Relaxed crystal structures

Ta4MnAl7 (R-3m), relaxed in r2SCAN:
{"group": "R-3m", "cell": {"a": 5.081, "c": 24.579}, "sites": [["Mn", "3a", 0, 0, 0], ["Al", "3b", 0, 0, 0.5], ["Al", "18h", 0.5017, 0.4983, 0.2529], ["Ta", "6c", 0, 0, 0.1877], ["Ta", "6c", 0, 0, 0.3104]]}

ZrMnAl (Cmcm), relaxed in r2SCAN:
{"group": "Cmcm", "cell": {"a": 5.301, "b": 9.169, "c": 8.561}, "sites": [["Zr", "8f", 0, 0.34, 0.0596], ["Mn", "8g", 0.2497, 0.5789, 0.25], ["Al", "4a", 0, 0, 0], ["Al", "4c", 0, 0.8184, 0.25]]}

ZrMnAl (Cmcm), relaxed in r2SCAN:
{"group": "Cmcm", "cell": {"a": 5.35, "b": 9.212, "c": 8.427}, "sites": [["Zr", "8f", 0, 0.3336, 0.0671], ["Mn", "4a", 0, 0, 0], ["Mn", "4c", 0, 0.8365, 0.25], ["Al", "8g", 0.255, 0.0902, 0.25]]}
